Relaxed structures: Fm-3m NbC(100) on P-4m2 AlGaAs2(112) [zincblende (110)]

9 cells of NbC(100) on 2 of AlGaAs2(112), with [011] along [20-1]; the film is strained by +3.2% and −2.7% in the plane and +0.1% along its normal. The learned potential PET-MAD placed the film on the substrate, for up to three pairs of terminations. DFT then relaxed up to 6 Å on each side of the interface, with the rest of the substrate held and the rest of the film rigid, and the same atoms of each slab alone.

The interface (22 Al, 44 As, 54 C, 22 Ga and 54 Nb atoms), relaxed in r2SCAN+rVV10:
196
Lattice="5.6511 8.0066 0 -5.6511 8.0066 0 0 0 48" pbc="T T F"
As -1.579 5.956 7.093
As 4.072 5.956 7.093
As -1.607 9.968 7.084
As 4.044 9.968 7.084
Ga -0.419 3.949 7.769
Al -0.419 7.971 7.758
Al 5.232 7.971 7.758
Ga -0.419 11.956 7.769
Al -2.811 5.964 9.217
Al 2.84 5.964 9.217
Ga -2.812 9.955 9.242
Ga 2.84 9.955 9.242
As 1.424 3.96 9.342
As -4.234 7.957 9.328
As 1.417 7.957 9.328
As 1.424 11.967 9.342
Al -0.01 3.962 11.338
As -1.446 5.951 11.29
Ga -0.021 7.954 11.335
As -1.431 9.97 11.309
As 4.22 9.97 11.309
Al -0.01 11.969 11.338
As -1.446 13.958 11.29
Ga -0.021 15.961 11.335
As 1.413 3.95 13.316
Ga -2.825 5.953 13.318
Ga 2.825 5.953 13.318
As -4.238 7.957 13.32
As 1.413 7.957 13.32
Al -2.825 9.957 13.318
Al 2.826 9.957 13.318
As 1.413 11.956 13.316
Ga 0 3.959 15.32
As -1.413 5.963 15.322
Al 0 7.962 15.32
As -1.413 9.962 15.317
As 4.238 9.962 15.317
Ga 0 11.966 15.32
As -1.413 13.969 15.322
Al 0 15.969 15.32
As 1.413 3.969 17.323
Al -2.825 5.968 17.321
Al 2.825 5.968 17.321
As -4.238 7.968 17.319
As 1.413 7.968 17.319
Ga -2.825 9.971 17.321
Ga 2.825 9.971 17.321
As 1.413 11.975 17.323
Al 0 3.974 19.323
As -1.413 5.973 19.321
Ga 0 7.977 19.323
As -1.413 9.981 19.325
As 4.238 9.981 19.325
Al 0 11.98 19.323
As -1.413 13.98 19.321
Ga 0 15.984 19.323
As 1.413 3.979 21.322
Ga -2.825 5.983 21.325
Ga 2.825 5.983 21.325
As -4.238 7.987 21.327
As 1.413 7.987 21.327
Al -2.825 9.986 21.325
Al 2.825 9.986 21.325
As 1.413 11.986 21.322
As -1.336 2.002 23.248
As -1.457 5.998 23.335
Al -0.009 7.966 23.32
As -1.412 9.979 23.31
Ga 0.013 11.969 23.348
As -1.403 13.959 23.317
Al -0.007 15.968 23.334
Ga 0.013 4.039 23.363
Ga 2.835 9.977 25.139
As 1.53 7.957 25.221
Ga -2.931 10.047 25.224
Al 2.859 5.906 25.321
Al -2.886 6.01 25.338
As -4.286 8.026 25.375
As 1.438 11.964 25.379
As 1.34 4.011 25.451
As -1.298 6.155 27.117
As -1.531 9.935 27.137
Ga 0.112 8.125 27.182
Ga 5.423 7.981 27.265
As 4.015 10.1 27.284
As -1.367 13.883 27.325
Al -0.245 4.026 27.435
Al 0.092 11.626 27.424
C 0.627 10.95 29.43
C -0.62 3.789 29.647
C 0.011 15.364 29.643
C -3.168 5.542 29.73
C 1.254 6.438 29.683
C -3.783 9.996 29.698
Nb -0.29 1.518 29.84
Nb -0.991 6.025 29.808
Nb 3.409 6.852 29.821
C -1.286 8.203 29.79
Nb 0.931 8.635 29.826
C 3.087 9.036 29.787
Nb -1.662 10.411 29.815
Nb 2.834 11.289 29.78
C -1.936 12.607 29.834
Nb 1.569 4.25 29.878
Nb -3.448 7.78 29.883
Nb 0.338 13.182 29.862
C 2.806 11.326 31.921
C -0.326 1.552 31.954
Nb -0.645 3.783 31.971
C 1.548 4.224 31.953
Nb -3.15 5.516 31.997
C -0.959 5.996 31.969
Nb 1.24 6.46 32.013
C 3.437 6.881 31.971
C -3.47 7.767 31.954
Nb -1.255 8.222 32.006
C 0.92 8.665 31.951
Nb 3.112 9.109 31.987
Nb -3.775 9.999 32.013
C -1.587 10.434 31.985
Nb 0.604 10.88 31.972
Nb -1.886 12.653 32.005
C 0.311 13.114 31.959
Nb -0.029 15.359 31.994
Nb -0.334 1.546 34.177
C -0.644 3.763 34.216
Nb 1.551 4.204 34.195
C -3.157 5.547 34.227
Nb -0.958 5.993 34.187
C 1.238 6.435 34.229
Nb 3.44 6.882 34.188
Nb -3.469 7.769 34.178
C -1.271 8.215 34.237
Nb 0.922 8.657 34.198
C 3.119 9.102 34.224
C -3.788 9.997 34.235
Nb -1.582 10.443 34.192
C 0.613 10.888 34.197
Nb 2.813 11.329 34.171
C -1.902 12.664 34.233
Nb 0.296 13.122 34.184
C -0.016 15.332 34.218
C -0.331 1.544 36.438
Nb -0.645 3.768 36.438
C 1.553 4.212 36.438
Nb -3.156 5.547 36.438
C -0.959 5.992 36.438
Nb 1.239 6.436 36.438
C 3.436 6.881 36.438
C -3.47 7.771 36.438
Nb -1.273 8.216 36.438
C 0.925 8.66 36.438
Nb 3.123 9.105 36.438
Nb -3.784 9.995 36.438
C -1.587 10.44 36.438
Nb 0.611 10.884 36.438
C 2.809 11.329 36.438
Nb -1.901 12.664 36.438
C 0.297 13.108 36.438
Nb -0.017 15.333 36.438
Nb -0.33 1.544 38.635
Nb 1.554 4.213 38.635
Nb -0.958 5.992 38.635
Nb 3.438 6.882 38.635
Nb -3.469 7.772 38.635
Nb 0.926 8.661 38.635
Nb -1.586 10.441 38.635
Nb 2.81 11.33 38.635
Nb 0.298 13.109 38.635
C -0.644 3.768 38.692
C -3.156 5.548 38.692
C 1.239 6.437 38.692
C -1.272 8.216 38.692
C 3.123 9.106 38.692
C -3.784 9.995 38.692
C 0.612 10.885 38.692
C -1.9 12.664 38.692
C -0.016 15.333 38.692
Nb -0.645 3.771 40.755
Nb -3.157 5.551 40.755
Nb 1.238 6.44 40.755
Nb -1.273 8.219 40.755
Nb 3.122 9.109 40.755
Nb -3.785 9.999 40.755
Nb 0.611 10.888 40.755
Nb -1.901 12.667 40.755
Nb -0.017 15.336 40.755
C -0.333 1.544 40.965
C 1.551 4.213 40.965
C -0.961 5.992 40.965
C 3.434 6.882 40.965
C -3.473 7.772 40.965
C 0.923 8.661 40.965
C -1.589 10.441 40.965
C 2.806 11.33 40.965
C 0.295 13.109 40.965

The strained slab of Fm-3m NbC(100) alone (54 C and 54 Nb atoms), relaxed in r2SCAN+rVV10:
108
Lattice="5.6511 8.0066 0 -5.6511 8.0066 0 0 0 25.6" pbc="T T F"
C -0.688 3.776 7.183
C -3.2 5.556 7.183
C 1.195 6.445 7.183
C -1.316 8.224 7.183
C 3.079 9.114 7.183
C -3.828 10.004 7.183
C 0.568 10.893 7.183
C -1.944 12.672 7.183
C -0.06 15.341 7.183
Nb -0.374 1.552 7.366
Nb 1.509 4.221 7.366
Nb -1.002 6 7.366
Nb 3.393 6.89 7.366
Nb -3.514 7.779 7.366
Nb 0.881 8.669 7.366
Nb -1.63 10.448 7.366
Nb 2.765 11.338 7.366
Nb 0.253 13.117 7.366
C -0.374 1.552 9.433
C 1.509 4.221 9.433
C -1.002 6 9.433
C 3.393 6.89 9.433
C -3.514 7.78 9.433
C 0.881 8.669 9.433
C -1.63 10.448 9.433
C 2.765 11.338 9.433
C 0.254 13.117 9.433
Nb -0.688 3.776 9.504
Nb -3.2 5.556 9.504
Nb 1.196 6.445 9.504
Nb -1.316 8.224 9.504
Nb 3.079 9.114 9.504
Nb -3.828 10.004 9.504
Nb 0.567 10.893 9.504
Nb -1.944 12.672 9.504
Nb -0.06 15.341 9.504
Nb -0.375 1.552 11.668
C -0.688 3.777 11.718
Nb 1.509 4.221 11.668
C -3.2 5.556 11.718
Nb -1.002 6.001 11.668
C 1.195 6.445 11.718
Nb 3.393 6.891 11.668
Nb -3.514 7.78 11.668
C -1.316 8.225 11.718
Nb 0.881 8.669 11.668
C 3.079 9.114 11.718
C -3.828 10.004 11.718
Nb -1.631 10.449 11.668
C 0.567 10.893 11.718
Nb 2.765 11.338 11.668
C -1.944 12.673 11.718
Nb 0.254 13.118 11.668
C -0.06 15.342 11.718
C -0.374 1.552 13.924
Nb -0.688 3.776 13.924
C 1.51 4.221 13.924
Nb -3.2 5.556 13.924
C -1.002 6 13.924
Nb 1.196 6.445 13.924
C 3.393 6.89 13.924
C -3.514 7.78 13.924
Nb -1.316 8.225 13.924
C 0.882 8.669 13.924
Nb 3.079 9.114 13.924
Nb -3.828 10.004 13.924
C -1.63 10.449 13.924
Nb 0.568 10.893 13.924
C 2.765 11.338 13.924
Nb -1.944 12.673 13.924
C 0.254 13.117 13.924
Nb -0.06 15.341 13.924
Nb -0.373 1.553 16.121
Nb 1.511 4.222 16.121
Nb -1.001 6.001 16.121
Nb 3.394 6.891 16.121
Nb -3.513 7.781 16.121
Nb 0.883 8.67 16.121
Nb -1.629 10.449 16.121
Nb 2.766 11.339 16.121
Nb 0.255 13.118 16.121
C -0.688 3.777 16.178
C -3.199 5.556 16.178
C 1.196 6.446 16.178
C -1.315 8.225 16.178
C 3.08 9.115 16.178
C -3.827 10.004 16.178
C 0.568 10.894 16.178
C -1.943 12.673 16.178
C -0.06 15.342 16.178
Nb -0.689 3.78 18.241
Nb -3.2 5.559 18.241
Nb 1.195 6.449 18.241
Nb -1.317 8.228 18.241
Nb 3.079 9.118 18.241
Nb -3.828 10.008 18.241
Nb 0.567 10.897 18.241
Nb -1.944 12.676 18.241
Nb -0.061 15.345 18.241
C -0.376 1.553 18.452
C 1.507 4.222 18.452
C -1.004 6.001 18.452
C 3.391 6.891 18.452
C -3.516 7.781 18.452
C 0.879 8.67 18.452
C -1.632 10.45 18.452
C 2.763 11.339 18.452
C 0.251 13.118 18.452
